Relaxed structures: C2/c SrGa4O7(100) on Pna21 BeSiN2(100)

1 cell of SrGa4O7(100) on 2 of BeSiN2(100), with [001] along [010]; the film is strained by +1.4% and +0.6% in the plane and −0.7% along its normal. The learned potential PET-MAD placed the film on the substrate, for up to three pairs of terminations. DFT then relaxed up to 6 Å on each side of the interface, with the rest of the substrate held and the rest of the film rigid, and the same atoms of each slab alone.

The interface (28 Be, 24 Ga, 56 N, 42 O, 28 Si and 6 Sr atoms), relaxed in r2SCAN+rVV10:
184
Lattice="0 5.7387 0 -9.3444 0 0 0 0 48" pbc="T T F"
N -8.743 2.176 6.649
N -4.071 2.176 6.649
N -8.716 5.062 6.624
N -4.043 5.062 6.624
Be -7.171 5.041 6.846
Be -2.498 5.041 6.846
Si -7.122 2.17 6.858
Si -2.449 2.17 6.858
Be -9.326 0.682 7.267
Be -4.654 0.682 7.267
N -6.382 3.613 7.286
N -1.71 3.613 7.286
Si -9.295 3.678 7.324
Si -4.623 3.678 7.324
N -6.419 0.734 7.418
N -1.747 0.734 7.418
N -8.738 0.715 9.135
Si -7.014 0.709 9.104
N -4.066 0.715 9.135
Si -2.342 0.709 9.104
N -8.786 3.598 9.053
N -4.114 3.598 9.053
Be -7.041 3.599 9.164
Be -2.369 3.599 9.164
N -6.438 2.142 9.897
N -1.766 2.142 9.897
Be -9.33 2.16 9.88
Be -4.658 2.16 9.88
Si -9.322 5.018 9.898
N -6.407 5.03 9.874
Si -4.65 5.018 9.898
N -1.735 5.03 9.874
Si -7.006 2.152 11.545
Si -2.333 2.152 11.545
N -8.78 5.003 11.544
N -4.108 5.003 11.544
N -8.754 2.169 11.573
N -4.082 2.169 11.573
Be -7.007 5.02 11.556
Be -2.335 5.02 11.556
Be -9.343 0.719 12.377
N -6.444 0.735 12.389
Be -4.671 0.719 12.377
N -1.772 0.735 12.389
Si -9.342 3.587 12.389
N -6.418 3.57 12.36
Si -4.669 3.587 12.389
N -1.746 3.57 12.36
Si -7.006 0.718 14.029
Si -2.333 0.718 14.029
N -8.78 3.605 14.029
Be -7.007 3.588 14.041
N -4.108 3.605 14.029
Be -2.335 3.588 14.041
N -8.754 0.701 14.058
N -4.082 0.701 14.058
N -6.418 5.038 14.845
N -1.746 5.038 14.845
N -6.444 2.134 14.874
N -1.772 2.134 14.874
Be -9.343 2.151 14.862
Be -4.671 2.151 14.862
Si -9.342 5.021 14.873
Si -4.669 5.021 14.873
N -8.754 2.169 16.542
Si -7.006 2.152 16.514
N -4.082 2.169 16.542
Si -2.333 2.152 16.514
N -8.78 5.003 16.514
Be -7.007 5.02 16.526
N -4.108 5.003 16.514
Be -2.335 5.02 16.526
Be -9.343 0.719 17.346
Be -4.671 0.719 17.346
N -6.418 3.57 17.33
N -1.746 3.57 17.33
N -6.444 0.735 17.358
N -1.772 0.735 17.358
Si -9.342 3.587 17.358
Si -4.669 3.587 17.358
N -8.758 0.703 19.028
Si -7.009 0.716 19.001
N -4.08 0.715 19.021
Si -2.325 0.726 19.004
N -8.777 3.601 18.991
Be -7.008 3.581 19.013
N -4.104 3.6 18.999
Be -2.33 3.588 19.013
Be -9.34 2.167 19.835
Be -4.678 2.162 19.818
Si -9.34 5.011 19.836
N -6.416 5.026 19.795
Si -4.673 5.025 19.805
N -1.746 5.033 19.811
N -6.432 2.126 19.862
N -1.783 2.149 19.86
N -4.105 5.049 21.443
Si -7.015 2.098 21.519
Si -2.317 2.118 21.523
N -8.749 2.201 21.481
N -8.771 4.997 21.463
Be -7.029 5.027 21.499
Be -2.315 5.059 21.497
N -4.077 2.194 21.597
Be -4.829 0.731 22.078
Be -9.325 0.728 22.195
N -6.475 0.659 22.323
N -1.745 0.704 22.273
N -6.414 3.572 22.291
Si -4.7 3.668 22.313
Si -9.247 3.607 22.392
N -1.695 3.558 22.357
O -8.996 0.804 23.774
O -8.613 3.652 23.893
O -4.305 3.993 23.853
Ga -1.449 0.772 24.145
Ga -2.533 3.643 24.108
Ga -7.263 0.731 24.295
Ga -6.773 3.413 24.307
O -5.911 1.852 24.661
O -2.424 2.059 25
O -1.785 4.981 25.045
O -7.619 0.706 26.222
O -6.662 3.739 26.156
Ga -3.185 1.952 26.741
Ga -1.511 4.84 26.871
Ga -6.474 2.009 27.05
Ga -7.621 4.888 27.238
O -4.786 1.376 27.299
O -2.775 3.608 27.363
O -9.281 4.219 27.417
O -1.995 0.739 27.458
O -7.297 2.32 28.74
Sr -0.542 2.292 28.735
O -6.662 5.146 28.743
Sr -4.067 5.179 28.745
O -2.711 0.989 30.218
O -1.877 3.842 30.218
O -9.257 0.436 30.267
Ga -6.403 2.702 30.285
O -4.706 3.317 30.29
Ga -7.56 5.561 30.279
Ga -3.122 2.643 30.892
Ga -1.486 5.503 30.886
O -6.417 1.025 31.169
O -7.544 3.9 31.181
O -2.87 2.546 32.748
O -1.739 5.408 32.737
Ga -6.163 0.924 33.023
Ga -7.798 3.8 33.032
O -4.579 0.247 33.623
Ga -2.883 0.868 33.63
O -0.03 3.128 33.648
Ga -1.724 3.748 33.638
O -6.577 2.575 33.703
O -7.407 5.463 33.697
O -1.99 1.24 35.179
Sr -8.739 1.273 35.181
Sr -5.214 4.125 35.17
O -2.625 4.153 35.175
Ga -2.907 1.563 36.706
O -4.566 2.226 36.656
O -7.383 2.822 36.653
Ga -1.7 4.441 36.706
O -0.039 5.1 36.662
O -6.55 5.675 36.654
Ga -6.155 1.605 37.338
Ga -7.793 4.481 37.34
O -1.775 2.768 37.625
O -2.832 5.637 37.635
O -6.12 1.749 39.164
O -7.829 4.625 39.164
Ga -1.504 2.539 39.445
Ga -3.101 5.409 39.453
O -9.27 1.923 40.063
O -4.679 4.797 40.081
O -2.669 1.3 40.179
O -1.936 4.166 40.18
Ga -7.5 2.238 40.327
Ga -6.451 5.109 40.331
Sr -4.639 2.506 40.944
Sr -9.309 5.374 40.942
O -7.098 0.72 41.392
O -6.857 3.589 41.39

The strained slab of C2/c SrGa4O7(100) alone (24 Ga, 42 O and 6 Sr atoms), relaxed in r2SCAN+rVV10:
72
Lattice="0 5.7387 0 -9.3444 0 0 0 0 30.72" pbc="T T F"
O -4.794 4.601 6.626
O -9.245 1.733 6.826
O -6.27 1.989 6.759
O -7.748 4.86 6.852
Ga -3.244 3.993 6.999
Ga -7.629 0.887 7.126
Ga -6.381 3.738 7.09
O -1.801 5.021 7.444
Ga -1.383 1.137 7.456
O -2.891 2.252 7.476
O -7.558 0.8 9.098
O -6.316 3.664 9.076
Ga -3.256 2.082 9.331
Ga -1.377 4.801 9.29
O -1.717 0.937 9.502
Ga -6.422 2.002 9.9
O -2.738 3.738 9.938
Ga -7.495 4.856 9.871
O -9.223 4.222 10.044
O -4.688 1.361 10.083
O -7.297 2.316 11.482
Sr -0.542 2.288 11.477
O -6.662 5.142 11.486
Sr -4.067 5.175 11.488
O -9.257 0.432 13.01
O -2.711 0.985 12.96
Ga -6.403 2.698 13.027
O -4.706 3.313 13.032
O -1.877 3.838 12.961
Ga -7.56 5.557 13.021
Ga -3.122 2.639 13.634
Ga -1.486 5.499 13.628
O -6.417 1.02 13.911
O -7.544 3.895 13.924
O -2.87 2.542 15.49
O -1.739 5.404 15.479
Ga -6.163 0.919 15.765
Ga -7.798 3.796 15.775
O -4.579 0.243 16.365
Ga -2.883 0.864 16.373
O -6.577 2.571 16.445
O -0.03 3.124 16.39
Ga -1.724 3.744 16.38
O -7.407 5.458 16.44
O -1.99 1.236 17.921
Sr -8.739 1.269 17.923
Sr -5.214 4.121 17.912
O -2.625 4.149 17.917
Ga -2.907 1.559 19.448
O -4.566 2.222 19.399
O -7.383 2.818 19.395
Ga -1.7 4.437 19.448
O -0.039 5.095 19.404
O -6.55 5.671 19.396
Ga -6.155 1.601 20.08
Ga -7.793 4.476 20.082
O -1.775 2.764 20.368
O -2.832 5.632 20.377
O -6.12 1.745 21.906
O -7.829 4.62 21.906
Ga -1.504 2.535 22.187
Ga -3.101 5.404 22.195
O -9.27 1.919 22.806
O -4.679 4.793 22.823
O -2.669 1.296 22.921
O -1.936 4.162 22.922
Ga -7.5 2.233 23.07
Ga -6.451 5.104 23.073
Sr -4.639 2.501 23.686
Sr -9.309 5.369 23.685
O -7.098 0.716 24.134
O -6.857 3.584 24.133

The interface (28 Be, 24 Ga, 56 N, 42 O, 28 Si and 6 Sr atoms), relaxed in r2SCAN+rVV10:
184
Lattice="0 5.7387 0 -9.3444 0 0 0 0 48" pbc="T T F"
N -8.743 2.176 6.528
N -4.071 2.176 6.528
N -8.716 5.062 6.502
N -4.043 5.062 6.502
Si -7.122 2.17 6.736
Si -2.449 2.17 6.736
Be -7.171 5.041 6.724
Be -2.498 5.041 6.724
Be -9.326 0.682 7.145
Be -4.654 0.682 7.145
N -6.382 3.613 7.165
N -1.71 3.613 7.165
Si -9.295 3.678 7.202
Si -4.623 3.678 7.202
N -6.419 0.734 7.296
N -1.747 0.734 7.296
N -8.786 3.598 8.931
N -4.114 3.598 8.931
N -8.738 0.715 9.013
Si -7.014 0.709 8.982
N -4.066 0.715 9.013
Si -2.342 0.709 8.982
Be -7.041 3.599 9.042
Be -2.369 3.599 9.042
N -6.438 2.142 9.775
N -1.766 2.142 9.775
Be -9.33 2.16 9.759
Be -4.658 2.16 9.759
Si -9.322 5.018 9.777
N -6.407 5.03 9.752
Si -4.65 5.018 9.777
N -1.735 5.03 9.752
Si -7.006 2.152 11.423
Si -2.333 2.152 11.423
N -8.78 5.003 11.423
Be -7.007 5.02 11.435
N -4.108 5.003 11.423
Be -2.335 5.02 11.435
N -8.754 2.169 11.451
N -4.082 2.169 11.451
N -6.418 3.57 12.239
N -1.746 3.57 12.239
Be -9.343 0.719 12.255
N -6.444 0.735 12.267
Be -4.671 0.719 12.255
N -1.772 0.735 12.267
Si -9.342 3.587 12.267
Si -4.669 3.587 12.267
N -8.754 0.701 13.936
Si -7.006 0.718 13.908
N -4.082 0.701 13.936
Si -2.333 0.718 13.908
N -8.78 3.605 13.907
Be -7.007 3.588 13.919
N -4.108 3.605 13.907
Be -2.335 3.588 13.919
Be -9.343 2.151 14.74
Be -4.671 2.151 14.74
N -6.418 5.038 14.723
N -1.746 5.038 14.723
N -6.444 2.134 14.752
N -1.772 2.134 14.752
Si -9.342 5.021 14.752
Si -4.669 5.021 14.752
N -8.754 2.169 16.42
Si -7.006 2.152 16.392
N -4.082 2.169 16.42
Si -2.333 2.152 16.392
N -8.78 5.003 16.392
Be -7.007 5.02 16.404
N -4.108 5.003 16.392
Be -2.335 5.02 16.404
Be -9.343 0.719 17.224
N -6.444 0.735 17.237
Be -4.671 0.719 17.224
N -1.772 0.735 17.237
Si -9.342 3.587 17.236
N -6.418 3.57 17.208
Si -4.669 3.587 17.236
N -1.746 3.57 17.208
N -8.755 0.705 18.929
Si -7.011 0.72 18.888
N -4.079 0.721 18.88
Si -2.314 0.734 18.879
N -8.775 3.599 18.9
Be -7.015 3.569 18.923
N -4.105 3.593 18.861
Be -2.31 3.582 18.889
Si -4.677 5.022 19.633
Be -0.007 2.145 19.729
Be -4.691 2.17 19.67
N -1.771 2.151 19.713
Si -9.336 5.023 19.748
N -6.419 5.031 19.669
N -1.729 5.036 19.65
N -6.451 2.096 19.791
N -4.082 5.049 21.247
Be -2.303 5.064 21.314
Si -2.295 2.134 21.408
N -4.061 2.226 21.413
N -8.754 5.02 21.426
Be -6.997 5 21.402
N -8.732 2.135 21.525
Si -6.982 2.117 21.51
Be -4.716 0.764 21.718
N -1.815 0.706 22.139
N -6.407 3.6 22.101
N -1.725 3.607 22.093
Si -4.725 3.676 22.072
Be -0.157 0.71 22.216
Si -0.033 3.595 22.193
N -6.262 0.672 22.271
O -4.343 4.087 23.636
O -9.102 3.638 23.911
O -9.329 0.685 23.995
Ga -5.714 5.659 23.97
Sr -2.202 5.117 24.275
Ga -0.677 2.208 24.791
Ga -4.179 2.556 24.822
O -4.226 0.657 24.937
Ga -8.431 5.111 24.938
O -2.386 2.757 25.073
O -5.867 2.802 25.353
O -6.767 5.407 25.376
O -9.321 4.71 26.516
O -0.234 1.834 26.552
Ga -4.196 0.494 26.895
Ga -5.842 3.368 27.051
O -2.516 5.554 27.206
Ga -0.821 0.321 27.527
Ga -9.004 3.216 27.641
O -4.516 2.107 27.666
O -5.201 4.954 27.711
O -7.295 2.955 28.055
Sr -6.759 0.821 29.09
O -0.01 0.788 29.088
Sr -3.234 3.673 29.079
O -0.645 3.701 29.084
Ga -0.908 1.203 30.623
O -2.605 1.817 30.611
O -5.403 2.37 30.562
Ga -9.095 4.083 30.629
O -7.398 4.698 30.634
O -4.569 5.223 30.562
Ga -4.179 1.145 31.23
Ga -5.814 4.024 31.236
O -9.109 2.405 31.513
O -0.892 5.28 31.526
O -4.431 1.05 33.081
O -5.562 3.927 33.092
Ga -8.855 2.304 33.367
Ga -1.145 5.181 33.377
O -0.755 1.105 34.042
O -7.271 1.628 33.967
Ga -5.575 2.249 33.975
O -9.269 3.956 34.047
O -2.722 4.509 33.992
Ga -4.416 5.129 33.982
O -4.682 2.621 35.523
Sr -2.087 2.654 35.525
Sr -7.906 5.506 35.514
O -5.317 5.534 35.519
O -7.311 3.481 36.664
O -0.003 1.291 36.995
Ga -5.641 2.942 37.031
O -0.754 4.236 37.014
Ga -4.481 0.143 37.109
O -2.783 0.774 37.277
Ga -8.831 2.969 37.477
Ga -1.167 0.103 37.795
O -5.631 1.336 38.012
O -4.689 4.223 37.958
O -8.711 3.05 39.292
O -0.757 0.112 39.749
O -2.424 3.553 39.74
Ga -4.197 4.054 39.738
Ga -5.732 1.167 39.922
Ga -0.723 3.968 40.202
Ga -8.813 1.514 40.409
O -4.398 5.714 40.388
O -7.313 0.619 40.557
O -4.914 2.648 40.616
Sr -2.733 1.532 41.034
O -0.522 2.587 41.499

The strained slab of C2/c SrGa4O7(100) alone (24 Ga, 42 O and 6 Sr atoms), relaxed in r2SCAN+rVV10:
72
Lattice="0 5.7387 0 -9.3444 0 0 0 0 32" pbc="T T F"
O -4.791 3.733 6.81
Sr -2.585 4.798 7.26
O -0.41 3.671 7.686
O -7.349 5.697 7.749
O -0.92 0.607 7.909
Ga -5.849 4.801 7.902
Ga -4.595 2.355 8.117
Ga -8.935 5.152 8.382
O -4.565 0.472 8.552
Ga -1.124 2.264 8.569
O -2.893 2.771 8.559
O -5.96 3.268 9.016
O -0.631 2.092 10.347
O -9.029 4.978 10.289
Ga -4.146 0.479 10.509
Ga -5.839 3.354 10.834
O -2.531 5.545 11.017
Ga -0.832 0.432 11.196
O -4.562 2.087 11.278
Ga -9.028 3.373 11.276
O -5.313 5.032 11.302
O -7.357 2.835 11.638
Sr -6.754 0.816 12.787
O -0.005 0.783 12.785
Sr -3.229 3.668 12.777
O -0.64 3.696 12.781
Ga -0.903 1.198 14.321
O -2.6 1.812 14.309
O -5.398 2.365 14.26
Ga -9.09 4.078 14.327
O -7.393 4.693 14.332
O -4.565 5.218 14.26
Ga -4.174 1.14 14.928
Ga -5.809 4.019 14.934
O -9.104 2.4 15.211
O -0.887 5.275 15.223
O -4.426 1.045 16.779
O -5.557 3.922 16.79
Ga -8.85 2.299 17.065
Ga -1.141 5.176 17.074
O -0.75 1.099 17.739
O -7.266 1.623 17.665
Ga -5.57 2.244 17.672
O -9.264 3.95 17.745
O -2.717 4.504 17.69
Ga -4.411 5.123 17.68
O -4.678 2.616 19.221
Sr -2.082 2.649 19.222
Sr -7.901 5.501 19.212
O -5.312 5.529 19.217
O -7.306 3.476 20.362
O -9.343 1.286 20.693
Ga -5.636 2.937 20.729
O -0.75 4.23 20.712
Ga -4.476 0.138 20.807
O -2.778 0.768 20.974
Ga -8.826 2.964 21.174
Ga -1.162 0.098 21.493
O -5.626 1.331 21.71
O -4.684 4.217 21.656
O -8.706 3.045 22.99
O -0.753 0.107 23.447
O -2.419 3.548 23.438
Ga -4.192 4.049 23.436
Ga -5.728 1.162 23.62
Ga -0.719 3.963 23.9
Ga -8.808 1.509 24.107
O -4.393 5.709 24.086
O -7.308 0.613 24.255
O -4.909 2.643 24.314
Sr -2.728 1.526 24.732
O -0.517 2.582 25.197

The interface (28 Be, 24 Ga, 56 N, 42 O, 28 Si and 6 Sr atoms), relaxed in r2SCAN+rVV10:
184
Lattice="0 5.7387 0 -9.3444 0 0 0 0 48" pbc="T T F"
N -8.716 5.062 6.544
N -4.043 5.062 6.544
N -8.743 2.176 6.569
N -4.071 2.176 6.569
Si -7.122 2.17 6.778
Si -2.449 2.17 6.778
Be -7.171 5.041 6.766
Be -2.498 5.041 6.766
Be -9.326 0.682 7.187
Be -4.654 0.682 7.187
N -6.382 3.613 7.206
N -1.71 3.613 7.206
Si -9.295 3.678 7.244
Si -4.623 3.678 7.244
N -6.419 0.734 7.338
N -1.747 0.734 7.338
Si -7.014 0.709 9.024
Si -2.342 0.709 9.024
N -8.786 3.598 8.973
N -4.114 3.598 8.973
N -8.738 0.715 9.055
N -4.066 0.715 9.055
Be -7.041 3.599 9.084
Be -2.369 3.599 9.084
N -6.438 2.142 9.817
N -1.766 2.142 9.817
Be -9.33 2.16 9.8
Be -4.658 2.16 9.8
Si -9.322 5.018 9.818
N -6.407 5.03 9.794
Si -4.65 5.018 9.818
N -1.735 5.03 9.794
N -8.754 2.169 11.493
Si -7.006 2.152 11.465
N -4.082 2.169 11.493
Si -2.333 2.152 11.465
N -8.78 5.003 11.464
Be -7.007 5.02 11.476
N -4.108 5.003 11.464
Be -2.335 5.02 11.476
Be -9.343 0.719 12.297
N -6.444 0.735 12.309
Be -4.671 0.719 12.297
N -1.772 0.735 12.309
Si -9.342 3.587 12.308
N -6.418 3.57 12.28
Si -4.669 3.587 12.308
N -1.746 3.57 12.28
Si -7.006 0.718 13.949
Si -2.333 0.718 13.949
N -8.78 3.605 13.949
N -4.108 3.605 13.949
N -8.754 0.701 13.977
N -4.082 0.701 13.977
Be -7.007 3.588 13.961
Be -2.335 3.588 13.961
N -6.444 2.134 14.793
N -1.772 2.134 14.793
Be -9.343 2.151 14.781
Be -4.671 2.151 14.781
Si -9.342 5.021 14.793
N -6.418 5.038 14.765
Si -4.669 5.021 14.793
N -1.746 5.038 14.765
Si -7.006 2.152 16.434
Si -2.333 2.152 16.434
N -8.78 5.003 16.434
Be -7.007 5.02 16.446
N -4.108 5.003 16.434
Be -2.335 5.02 16.446
N -8.754 2.169 16.462
N -4.082 2.169 16.462
N -6.418 3.57 17.25
N -1.746 3.57 17.25
Be -9.343 0.719 17.266
N -6.444 0.735 17.278
Be -4.671 0.719 17.266
N -1.772 0.735 17.278
Si -9.342 3.587 17.278
Si -4.669 3.587 17.278
Si -7.013 0.716 18.918
N -4.073 0.708 18.949
Si -2.304 0.726 18.93
N -8.781 3.606 18.927
Be -7.02 3.588 18.93
N -4.103 3.596 18.923
N -8.756 0.705 18.959
Be -2.306 3.572 18.951
N -6.451 2.143 19.748
Be -4.7 2.143 19.671
N -6.414 5.03 19.71
Si -4.686 5.025 19.706
N -1.735 5.03 19.71
N -1.781 2.132 19.783
Be -0.015 2.153 19.775
Si -9.331 5.025 19.787
Si -7.024 2.089 21.42
N -8.764 5.014 21.441
N -4.094 5.008 21.4
Be -2.263 5.046 21.395
N -4.049 2.132 21.498
Si -2.264 2.077 21.503
N -8.759 2.174 21.474
Be -7.028 5.067 21.545
Be -4.821 0.71 21.923
Si -4.785 3.567 21.946
N -1.753 3.584 22.147
N -6.378 0.728 22.2
N -6.41 3.546 22.211
Si -0.045 3.603 22.224
N -1.76 0.667 22.261
Be -0.064 0.719 22.312
O -8.858 0.756 23.928
O -9.044 3.647 23.852
Sr -2.221 4.906 24.312
Sr -6.548 1.884 24.455
O -4.578 3.392 25.045
O -4.159 0.521 25.108
Ga -8.479 4.905 25.116
Ga -0.262 1.92 25.173
O -1.875 2.66 25.445
O -6.854 5.474 25.631
Ga -3.523 2.077 25.841
Ga -5.172 4.917 25.882
O -0.485 0.101 26.128
O -8.329 2.991 26.101
O -3.827 1.835 27.666
O -4.816 4.685 27.687
Ga -0.497 0.138 27.988
Ga -8.206 3.015 27.952
Ga -3.751 0.188 28.602
O -6.603 2.388 28.57
Ga -4.929 3.034 28.601
O -0.065 1.79 28.651
O -8.627 4.653 28.659
O -2.083 5.281 28.661
Sr -7.25 0.522 30.123
O -4.661 0.55 30.128
O -4.026 3.376 30.132
Sr -1.431 3.409 30.134
O -8.585 2.072 31.606
O -0.074 4.958 31.606
Ga -3.766 0.932 31.673
O -2.069 1.548 31.678
Ga -4.924 3.791 31.667
O -6.621 4.405 31.655
Ga -0.486 0.873 32.28
Ga -8.194 3.733 32.274
O -4.908 2.13 32.57
O -3.781 4.994 32.557
O -0.234 0.776 34.136
O -8.447 3.638 34.125
Ga -5.161 2.03 34.421
Ga -3.526 4.892 34.411
O -6.738 1.359 35.036
Ga -8.432 1.978 35.026
O -1.942 4.216 35.011
Ga -0.246 4.837 35.019
O -3.941 0.805 35.091
O -4.771 3.693 35.086
O -9.333 2.384 36.563
Sr -2.577 2.355 36.558
O -8.698 5.209 36.567
Sr -6.103 5.242 36.569
O -1.963 0.431 37.972
O -6.773 3.305 38.005
O -3.915 3.793 38.094
Ga -8.498 2.665 38.182
Ga -0.232 5.518 38.152
O -4.942 0.852 38.547
Ga -3.403 5.449 38.713
Ga -5.267 2.728 38.756
O -8.438 0.982 38.951
O -0.334 3.855 38.974
Ga -5.262 0.653 40.604
O -4.839 2.506 40.598
O -3.756 5.275 40.569
Ga -8.36 0.902 40.927
Ga -0.272 3.788 40.968
Ga -3.405 3.538 41.057
O -6.742 0.068 41.246
O -8.245 2.67 41.187
O -0.378 5.54 41.28
O -1.86 2.94 41.465

The strained slab of C2/c SrGa4O7(100) alone (24 Ga, 42 O and 6 Sr atoms), relaxed in r2SCAN+rVV10:
72
Lattice="0 5.7387 0 -9.3444 0 0 0 0 30.72" pbc="T T F"
O -8.972 1.022 6.595
O -9.072 3.899 6.58
Sr -6.75 2.184 7.016
Sr -1.943 5.072 7.002
Ga -0.233 2.408 7.645
Ga -8.468 5.263 7.663
O -3.932 0.438 7.804
O -2.008 2.738 7.829
O -4.775 3.307 7.811
O -6.698 5.608 7.86
Ga -3.56 2.097 8.512
Ga -5.137 4.966 8.522
O -8.197 2.852 8.822
O -0.513 5.693 8.831
O -3.798 1.887 10.338
O -4.888 4.757 10.348
Ga -8.202 2.978 10.648
Ga -0.493 0.108 10.653
Ga -3.753 0.221 11.27
O -0.071 1.758 11.341
O -6.587 2.394 11.29
Ga -4.935 3.082 11.268
O -8.623 4.624 11.346
O -2.104 5.271 11.314
Sr -7.25 0.524 12.796
O -4.661 0.553 12.801
O -4.026 3.378 12.805
Sr -1.431 3.411 12.807
Ga -3.766 0.935 14.346
O -8.585 2.075 14.28
Ga -4.924 3.794 14.34
O -6.621 4.408 14.329
O -0.074 4.96 14.279
O -2.069 1.55 14.351
Ga -8.194 3.736 14.947
Ga -0.486 0.875 14.954
O -4.908 2.132 15.243
O -3.781 4.996 15.23
O -0.234 0.779 16.809
O -8.447 3.64 16.798
Ga -5.161 2.033 17.094
Ga -3.526 4.895 17.084
O -6.738 1.361 17.709
Ga -8.432 1.98 17.699
O -1.942 4.218 17.684
Ga -0.246 4.84 17.692
O -3.941 0.807 17.764
O -4.771 3.695 17.759
O -9.333 2.386 19.236
Sr -2.577 2.357 19.231
O -8.698 5.211 19.24
Sr -6.103 5.244 19.242
O -1.963 0.434 20.645
O -6.773 3.307 20.678
O -3.915 3.796 20.767
Ga -0.232 5.521 20.825
Ga -8.498 2.667 20.855
O -4.942 0.854 21.22
Ga -5.267 2.731 21.429
Ga -3.403 5.451 21.386
O -8.438 0.984 21.624
O -0.334 3.857 21.647
O -3.756 5.277 23.242
Ga -5.262 0.655 23.277
O -4.839 2.509 23.271
Ga -8.36 0.904 23.6
Ga -0.272 3.79 23.641
Ga -3.405 3.54 23.73
O -6.742 0.07 23.919
O -8.245 2.673 23.86
O -0.378 5.542 23.953
O -1.86 2.943 24.138
